Relaxed structures from a DFT study of SiH3(NiPr2) adsorbed on β-Si3N4(0001) with 6.0 F and 6.0 NH per nm²

They can include metastable forms and reference structures, such as a clean host or a free molecule. Learned potentials proposed many of the starting structures, and made any amorphous part.

A slab (C6F9H44N61Si46), relaxed in r2SCAN+rVV10 with the first 60 atoms held:
166
Lattice="13.1581 0 0 -6.5791 11.3953 0 0 0 29" pbc="T T F"
H 10.907 0.976 5
H 6.859 1.361 5
H 1.971 1.461 5
H 4.328 4.775 5
H 0.28 5.159 5
H 8.55 5.26 5
H -2.251 8.573 5
H 6.859 8.957 5
H 1.971 9.058 5
H 4.546 1.866 5.36
H -0.657 2.727 5.36
H 9.268 3.005 5.359
H -2.033 5.664 5.36
H 5.922 6.525 5.36
H 2.689 6.803 5.359
H 4.546 9.463 5.36
H -0.657 10.323 5.36
H -3.89 10.602 5.359
N 8.772 0 6.197
Si 10.487 0.212 6.197
Si 7.731 1.379 6.197
Si 1.52 2.207 6.197
N -0.203 2.392 6.197
N 4.609 2.426 6.197
N 8.752 2.779 6.197
N 2.193 3.798 6.197
Si 3.908 4.011 6.197
Si 1.152 5.177 6.197
Si 8.099 6.006 6.197
N -1.97 6.225 6.197
N 6.376 6.191 6.197
N 2.173 6.577 6.197
N -4.386 7.597 6.197
Si -2.672 7.809 6.197
Si 7.731 8.975 6.197
Si 1.52 9.804 6.197
N -0.203 9.989 6.197
N 4.609 10.023 6.197
N -4.406 10.375 6.197
N 4.386 0 7.649
N 10.985 1.02 7.649
N 1.97 1.372 7.649
N 6.782 1.406 7.649
Si 5.059 1.591 7.649
Si -1.152 2.42 7.649
Si 9.251 3.586 7.649
N -2.193 3.799 7.649
N 4.406 4.818 7.649
N 0.203 5.205 7.649
N 8.549 5.171 7.649
Si -1.52 5.389 7.649
Si 5.427 6.218 7.649
Si 2.672 7.384 7.649
N 4.386 7.597 7.649
N -2.173 8.617 7.649
N 1.97 8.969 7.649
N 6.782 9.003 7.649
Si 5.059 9.188 7.649
Si -1.152 10.017 7.649
Si -3.908 11.183 7.649
N 8.772 0 9.105
Si 10.488 0.202 9.093
Si 7.738 1.386 9.092
Si 1.51 2.21 9.094
N -0.218 2.386 9.104
N 4.621 2.416 9.104
N 8.757 2.794 9.103
N 2.193 3.798 9.104
Si 3.91 3.999 9.093
Si 1.161 5.183 9.092
Si 8.088 6.01 9.092
N -1.958 6.214 9.103
N 6.359 6.185 9.105
N 2.176 6.593 9.105
N -4.387 7.598 9.104
Si -2.67 7.799 9.09
Si 7.738 8.984 9.093
Si 1.509 9.807 9.093
N -0.219 9.983 9.104
N 4.62 10.012 9.105
N -4.404 10.392 9.104
N 10.949 1.028 10.537
N 1.993 1.396 10.538
N 6.793 1.377 10.536
N 4.371 4.823 10.539
N 0.215 5.17 10.536
N 8.574 5.197 10.535
N -2.207 8.624 10.532
N 1.989 8.995 10.539
N 6.792 8.972 10.538
Si 5.075 1.588 10.571
Si -1.161 2.405 10.57
Si 9.248 3.604 10.566
Si -1.5 5.387 10.568
Si 5.415 6.203 10.572
Si 2.662 7.401 10.573
Si 5.076 9.186 10.572
Si -1.161 10.003 10.572
Si -3.913 11.197 10.572
N 4.387 -0.001 10.668
N -2.19 3.799 10.669
N 4.384 7.596 10.675
N -0.142 2.352 11.946
N 4.605 2.491 11.948
N 8.697 2.747 11.941
N 6.436 6.147 11.946
N -1.967 6.298 11.943
N 2.104 6.543 11.948
N 4.609 10.098 11.946
N -4.463 10.338 11.947
Si 10.462 0.231 11.982
Si 7.73 1.36 11.978
Si 1.546 2.214 11.984
Si 3.885 4.022 11.984
Si 1.148 5.146 11.982
Si 8.122 6.014 11.98
Si -2.699 7.823 11.97
Si 7.728 8.95 11.983
Si 1.542 9.819 11.982
N -0.145 9.955 11.951
N 8.769 0.004 12.136
N 2.192 3.796 12.136
N 8.768 7.594 12.13
H 4.598 1.946 12.804
H -0.609 2.588 12.812
H 9.134 3.033 12.808
H -1.942 5.776 12.81
H 5.97 6.386 12.813
H 2.55 6.822 12.814
H 4.634 9.574 12.812
H -0.606 10.275 12.799
H -3.982 10.593 12.803
F -2.246 8.665 13.243
F 10.923 1.071 13.257
F 2.039 1.399 13.262
F 6.777 1.365 13.251
F 4.344 4.868 13.256
F 0.185 5.12 13.254
F 8.624 5.198 13.256
F 6.767 8.922 13.255
F 2.053 9.001 13.254
H -1.978 11.284 13.947
H -0.199 8.1 14.507
H 1.12 10.726 15.147
H -3.671 10.342 15.324
Si -2.331 10.982 15.377
H -0.58 6.668 15.472
C -0.343 7.734 15.524
H 6.877 0.798 15.693
H -2.385 8.318 15.666
H 4.167 0.918 16.03
C 0.82 11.294 16.029
H 0.606 7.827 16.058
C -1.465 8.494 16.231
N -1.258 9.952 16.222
H 8.301 0.219 16.556
C -0.072 10.455 16.938
H 0.503 9.575 17.239
H -1.904 6.89 17.616
C -1.688 7.96 17.645
H 5.584 0.736 17.96
H -2.525 8.47 18.123
C -0.446 11.22 18.206
H -0.801 8.098 18.268
H 7.029 0.114 18.76
H -1.074 10.611 18.856

A slab (C6F9H44N61Si46), relaxed in r2SCAN+rVV10 with the first 60 atoms held:
166
Lattice="13.1581 0 0 -6.5791 11.3953 0 0 0 29" pbc="T T F"
H 10.907 0.976 5
H 6.859 1.361 5
H 1.971 1.461 5
H 4.328 4.775 5
H 0.28 5.159 5
H 8.55 5.26 5
H -2.251 8.573 5
H 6.859 8.957 5
H 1.971 9.058 5
H 4.546 1.866 5.36
H -0.657 2.727 5.36
H 9.268 3.005 5.359
H -2.033 5.664 5.36
H 5.922 6.525 5.36
H 2.689 6.803 5.359
H 4.546 9.463 5.36
H -0.657 10.323 5.36
H -3.89 10.602 5.359
N 8.772 0 6.197
Si 10.487 0.212 6.197
Si 7.731 1.379 6.197
Si 1.52 2.207 6.197
N -0.203 2.392 6.197
N 4.609 2.426 6.197
N 8.752 2.779 6.197
N 2.193 3.798 6.197
Si 3.908 4.011 6.197
Si 1.152 5.177 6.197
Si 8.099 6.006 6.197
N -1.97 6.225 6.197
N 6.376 6.191 6.197
N 2.173 6.577 6.197
N -4.386 7.597 6.197
Si -2.672 7.809 6.197
Si 7.731 8.975 6.197
Si 1.52 9.804 6.197
N -0.203 9.989 6.197
N 4.609 10.023 6.197
N -4.406 10.375 6.197
N 4.386 0 7.649
N 10.985 1.02 7.649
N 1.97 1.372 7.649
N 6.782 1.406 7.649
Si 5.059 1.591 7.649
Si -1.152 2.42 7.649
Si 9.251 3.586 7.649
N -2.193 3.799 7.649
N 4.406 4.818 7.649
N 0.203 5.205 7.649
N 8.549 5.171 7.649
Si -1.52 5.389 7.649
Si 5.427 6.218 7.649
Si 2.672 7.384 7.649
N 4.386 7.597 7.649
N -2.173 8.617 7.649
N 1.97 8.969 7.649
N 6.782 9.003 7.649
Si 5.059 9.188 7.649
Si -1.152 10.017 7.649
Si -3.908 11.183 7.649
N 8.772 0 9.105
Si 10.488 0.202 9.093
Si 7.739 1.385 9.091
Si 1.51 2.21 9.093
N -0.218 2.386 9.104
N 4.621 2.416 9.103
N 8.756 2.794 9.103
N 2.193 3.798 9.104
Si 3.91 4 9.093
Si 1.16 5.184 9.092
Si 8.089 6.011 9.092
N -1.958 6.214 9.104
N 6.36 6.186 9.105
N 2.177 6.593 9.105
N -4.386 7.598 9.104
Si -2.669 7.799 9.092
Si 7.739 8.984 9.093
Si 1.508 9.807 9.093
N -0.219 9.983 9.104
N 4.621 10.012 9.105
N -4.404 10.392 9.104
N 10.949 1.027 10.537
N 1.992 1.396 10.538
N 6.792 1.377 10.534
N 4.371 4.825 10.538
N 0.215 5.17 10.537
N 8.574 5.197 10.535
N -2.206 8.623 10.536
N 1.989 8.995 10.54
N 6.794 8.974 10.54
Si 5.074 1.589 10.569
Si -1.162 2.405 10.57
Si 9.248 3.604 10.566
Si -1.501 5.386 10.568
Si 5.416 6.204 10.572
Si 2.664 7.401 10.572
Si 5.077 9.187 10.573
Si -1.163 10.004 10.571
Si -3.913 11.198 10.571
N 4.386 0 10.665
N -2.19 3.798 10.668
N 4.386 7.597 10.675
N -0.143 2.353 11.946
N 4.605 2.494 11.944
N 8.697 2.746 11.94
N 6.438 6.15 11.945
N -1.969 6.293 11.942
N 2.108 6.543 11.947
N 4.609 10.097 11.947
N -4.459 10.338 11.949
Si 10.462 0.23 11.982
Si 7.731 1.358 11.973
Si 1.544 2.216 11.984
Si 3.885 4.024 11.983
Si 1.148 5.148 11.982
Si 8.125 6.015 11.98
Si -2.693 7.821 11.978
Si 7.731 8.95 11.984
Si 1.538 9.818 11.983
N -0.147 9.959 11.95
N 8.768 0.003 12.132
N 2.192 3.797 12.136
N -4.386 7.595 12.133
H 4.592 1.952 12.801
H -0.609 2.592 12.812
H 9.137 3.028 12.807
H -1.936 5.772 12.81
H 5.972 6.389 12.812
H 2.556 6.82 12.812
H 4.637 9.574 12.814
H -0.614 10.251 12.803
H -3.967 10.589 12.8
F 6.777 1.362 13.25
F 10.918 1.071 13.258
F 2.034 1.399 13.262
F 4.345 4.87 13.255
F 0.188 5.127 13.256
F 8.622 5.195 13.255
F -2.232 8.649 13.258
F 6.769 8.924 13.256
F 2.038 9.004 13.262
H -2.039 11.32 13.906
H 8.167 0.036 14.914
H 4.391 1.952 15.142
Si 4.492 0.478 15.303
H -0.049 9.085 15.335
H 6.711 1.915 15.722
H -1.774 9.027 15.716
H 9.043 1.275 15.821
C 8.283 0.493 15.896
H -3.338 11.321 15.88
C -0.772 9.061 16.153
N 5.84 0.137 16.296
C 6.962 1.086 16.389
H 2.09 11.131 16.583
H -0.629 8.135 16.714
C -0.616 10.279 17.059
H 0.398 10.26 17.467
C 7.111 1.654 17.799
H 7.914 2.393 17.831
H -2.621 10.198 17.885
H 6.185 2.134 18.122
C -1.588 10.22 18.236
H 7.358 0.868 18.517
H -1.418 9.32 18.831
H -1.468 11.09 18.881

A slab (C6F9H44N61Si46), relaxed in r2SCAN+rVV10 with the first 60 atoms held:
166
Lattice="13.1581 0 0 -6.5791 11.3953 0 0 0 29" pbc="T T F"
H 10.907 0.976 5
H 6.859 1.361 5
H 1.971 1.461 5
H 4.328 4.775 5
H 0.28 5.159 5
H 8.55 5.26 5
H -2.251 8.573 5
H 6.859 8.957 5
H 1.971 9.058 5
H 4.546 1.866 5.36
H -0.657 2.727 5.36
H 9.268 3.005 5.359
H -2.033 5.664 5.36
H 5.922 6.525 5.36
H 2.689 6.803 5.359
H 4.546 9.463 5.36
H -0.657 10.323 5.36
H -3.89 10.602 5.359
N 8.772 0 6.197
Si 10.487 0.212 6.197
Si 7.731 1.379 6.197
Si 1.52 2.207 6.197
N -0.203 2.392 6.197
N 4.609 2.426 6.197
N 8.752 2.779 6.197
N 2.193 3.798 6.197
Si 3.908 4.011 6.197
Si 1.152 5.177 6.197
Si 8.099 6.006 6.197
N -1.97 6.225 6.197
N 6.376 6.191 6.197
N 2.173 6.577 6.197
N -4.386 7.597 6.197
Si -2.672 7.809 6.197
Si 7.731 8.975 6.197
Si 1.52 9.804 6.197
N -0.203 9.989 6.197
N 4.609 10.023 6.197
N -4.406 10.375 6.197
N 4.386 0 7.649
N 10.985 1.02 7.649
N 1.97 1.372 7.649
N 6.782 1.406 7.649
Si 5.059 1.591 7.649
Si -1.152 2.42 7.649
Si 9.251 3.586 7.649
N -2.193 3.799 7.649
N 4.406 4.818 7.649
N 0.203 5.205 7.649
N 8.549 5.171 7.649
Si -1.52 5.389 7.649
Si 5.427 6.218 7.649
Si 2.672 7.384 7.649
N 4.386 7.597 7.649
N -2.173 8.617 7.649
N 1.97 8.969 7.649
N 6.782 9.003 7.649
Si 5.059 9.188 7.649
Si -1.152 10.017 7.649
Si -3.908 11.183 7.649
N 8.772 -0.001 9.104
Si 10.488 0.201 9.092
Si 7.739 1.385 9.092
Si 1.51 2.211 9.091
N -0.218 2.388 9.103
N 4.622 2.416 9.104
N 8.755 2.794 9.103
N 2.193 3.798 9.104
Si 3.91 4 9.093
Si 1.16 5.184 9.092
Si 8.089 6.011 9.092
N -1.957 6.215 9.104
N 6.36 6.185 9.105
N 2.177 6.592 9.105
N -4.386 7.598 9.104
Si -2.669 7.8 9.093
Si 7.739 8.983 9.093
Si 1.508 9.807 9.093
N -0.219 9.983 9.104
N 4.621 10.012 9.105
N -4.404 10.391 9.103
N 10.949 1.028 10.535
N 1.991 1.396 10.534
N 6.793 1.375 10.536
N 4.374 4.823 10.539
N 0.215 5.17 10.537
N 8.573 5.198 10.537
N -2.205 8.624 10.538
N 1.989 8.994 10.539
N 6.794 8.97 10.538
Si 5.076 1.588 10.571
Si -1.166 2.408 10.567
Si 9.244 3.604 10.568
Si -1.502 5.388 10.57
Si 5.417 6.204 10.572
Si 2.664 7.401 10.572
Si 5.078 9.185 10.571
Si -1.162 10.005 10.572
Si -3.913 11.197 10.57
N 4.386 0 10.665
N -2.194 3.801 10.668
N 4.386 7.596 10.675
N -0.147 2.359 11.941
N 4.607 2.49 11.949
N 8.694 2.745 11.942
N 6.438 6.151 11.947
N -1.966 6.297 11.945
N 2.109 6.54 11.947
N -0.144 9.962 11.949
N 4.613 10.097 11.945
N -4.464 10.339 11.944
Si 10.465 0.23 11.981
Si 7.732 1.354 11.977
Si 1.538 2.217 11.974
Si 3.887 4.021 11.982
Si 1.149 5.147 11.982
Si 8.126 6.017 11.982
Si -2.691 7.826 11.984
Si 7.73 8.95 11.983
Si 1.542 9.817 11.983
N 8.774 0.001 12.133
N 2.193 3.794 12.133
N -4.384 7.597 12.136
H 4.589 1.94 12.803
H -0.612 2.596 12.808
H 9.132 3.031 12.809
H -1.94 5.773 12.812
H 5.974 6.404 12.811
H 2.547 6.828 12.813
H 4.64 9.575 12.812
H -0.608 10.262 12.8
H -3.991 10.602 12.802
F 10.928 1.07 13.255
F 6.783 1.341 13.255
F 2.011 1.392 13.253
F 4.344 4.861 13.259
F 0.193 5.123 13.258
F 8.624 5.196 13.255
F -2.228 8.658 13.262
F 6.768 8.925 13.254
F 2.044 8.997 13.256
H 4.397 0.156 13.904
H 2.717 3.227 14.894
H -3.862 10.431 15.158
Si -2.606 11.212 15.306
H 5.5 2.913 15.401
H 6.369 1.413 15.747
H 1.69 1.12 15.758
H 1.239 3.508 15.818
H -1.511 10.36 15.835
C 2.273 3.162 15.886
C 5.869 2.271 16.203
N 3.667 1.139 16.344
C 2.32 1.728 16.414
H 2.804 3.853 16.544
H 6.621 2.824 16.771
C 4.729 1.814 17.109
H 4.277 2.707 17.547
C 1.736 1.639 17.823
H 0.718 2.033 17.842
H 5.735 0.049 17.873
H 1.715 0.604 18.166
C 5.247 0.948 18.256
H 2.327 2.223 18.534
H 4.428 0.638 18.905
H 5.978 1.496 18.853

A slab (C6F9H44N61Si46), relaxed in r2SCAN+rVV10 with the first 60 atoms held:
166
Lattice="13.1581 0 0 -6.5791 11.3953 0 0 0 29" pbc="T T F"
H 10.907 0.976 5
H 6.859 1.361 5
H 1.971 1.461 5
H 4.328 4.775 5
H 0.28 5.159 5
H 8.55 5.26 5
H -2.251 8.573 5
H 6.859 8.957 5
H 1.971 9.058 5
H 4.546 1.866 5.36
H -0.657 2.727 5.36
H 9.268 3.005 5.359
H -2.033 5.664 5.36
H 5.922 6.525 5.36
H 2.689 6.803 5.359
H 4.546 9.463 5.36
H -0.657 10.323 5.36
H -3.89 10.602 5.359
N 8.772 0 6.197
Si 10.487 0.212 6.197
Si 7.731 1.379 6.197
Si 1.52 2.207 6.197
N -0.203 2.392 6.197
N 4.609 2.426 6.197
N 8.752 2.779 6.197
N 2.193 3.798 6.197
Si 3.908 4.011 6.197
Si 1.152 5.177 6.197
Si 8.099 6.006 6.197
N -1.97 6.225 6.197
N 6.376 6.191 6.197
N 2.173 6.577 6.197
N -4.386 7.597 6.197
Si -2.672 7.809 6.197
Si 7.731 8.975 6.197
Si 1.52 9.804 6.197
N -0.203 9.989 6.197
N 4.609 10.023 6.197
N -4.406 10.375 6.197
N 4.386 0 7.649
N 10.985 1.02 7.649
N 1.97 1.372 7.649
N 6.782 1.406 7.649
Si 5.059 1.591 7.649
Si -1.152 2.42 7.649
Si 9.251 3.586 7.649
N -2.193 3.799 7.649
N 4.406 4.818 7.649
N 0.203 5.205 7.649
N 8.549 5.171 7.649
Si -1.52 5.389 7.649
Si 5.427 6.218 7.649
Si 2.672 7.384 7.649
N 4.386 7.597 7.649
N -2.173 8.617 7.649
N 1.97 8.969 7.649
N 6.782 9.003 7.649
Si 5.059 9.188 7.649
Si -1.152 10.017 7.649
Si -3.908 11.183 7.649
N 8.772 0 9.104
Si 10.489 0.202 9.091
Si 7.738 1.386 9.093
Si 1.509 2.211 9.092
N -0.219 2.387 9.104
N 4.62 2.416 9.104
N 8.755 2.795 9.103
N 2.192 3.799 9.104
Si 3.909 4 9.092
Si 1.159 5.184 9.093
Si 8.089 6.01 9.092
N -1.957 6.214 9.105
N 6.361 6.185 9.104
N 2.176 6.593 9.104
N -4.386 7.597 9.104
Si -2.669 7.798 9.093
Si 7.739 8.982 9.092
Si 1.509 9.808 9.092
N -0.219 9.983 9.105
N 4.621 10.013 9.103
N -4.403 10.392 9.105
N 10.952 1.027 10.535
N 1.993 1.399 10.536
N 6.792 1.37 10.536
N 4.37 4.827 10.536
N 0.214 5.173 10.539
N 8.574 5.197 10.536
N -2.207 8.623 10.539
N 1.994 8.996 10.537
N 6.793 8.969 10.537
Si 5.076 1.589 10.57
Si -1.161 2.406 10.572
Si 9.244 3.601 10.57
Si -1.504 5.387 10.573
Si 5.416 6.205 10.569
Si 2.665 7.402 10.569
Si 5.077 9.185 10.569
Si -1.163 10.002 10.572
Si -3.916 11.2 10.571
N 4.385 0 10.675
N -2.192 3.798 10.67
N 4.386 7.597 10.67
N -0.141 2.355 11.95
N 4.613 2.502 11.944
N 8.687 2.743 11.94
N 6.436 6.154 11.943
N -1.971 6.293 11.95
N 2.112 6.546 11.945
N -0.141 9.948 11.947
N 4.609 10.094 11.944
N -4.474 10.343 11.947
Si 10.463 0.227 11.977
Si 7.727 1.352 11.981
Si 1.546 2.222 11.979
Si 3.886 4.03 11.981
Si 1.15 5.154 11.983
Si 8.123 6.018 11.979
Si -2.693 7.823 11.984
Si 7.726 8.948 11.982
Si 1.546 9.815 11.982
N 8.771 0 12.134
N 2.193 3.802 12.134
N -4.387 7.598 12.134
H 4.638 1.978 12.811
H -0.609 2.634 12.806
H 9.142 3.012 12.806
H -1.975 5.752 12.808
H 5.97 6.389 12.811
H 2.548 6.834 12.811
H 4.627 9.568 12.808
H -0.608 10.187 12.813
H -4.027 10.622 12.811
F 10.931 1.064 13.248
F 2.067 1.403 13.246
F 6.768 1.326 13.256
F 4.346 4.87 13.256
F 0.204 5.139 13.265
F 8.611 5.204 13.259
F -2.236 8.67 13.256
F 6.768 8.928 13.257
F 2.046 8.998 13.257
H -2.108 3.804 13.996
H -0.178 0.691 14.857
H 8.995 2.976 14.962
H -0.178 3.118 15.331
Si 10.341 3.521 15.279
H 9.194 0.574 15.63
H 1.272 1.174 15.748
H 4.162 11.121 15.674
C 0.188 1.074 15.811
H 10.139 4.843 15.941
C -0.447 2.424 16.14
N 11.243 2.363 16.149
C 9.991 0.223 16.291
H -0.032 0.335 16.585
H 2.983 10.885 16.979
C 10.609 1.393 17.055
H 8.746 2.461 17.394
C 0.115 3.005 17.438
H 1.202 3.098 17.382
H -0.308 3.992 17.633
H 11.402 0.995 17.697
C 9.584 2.058 17.97
H -0.118 2.36 18.289
H 10.037 2.877 18.532
H 9.172 1.336 18.678
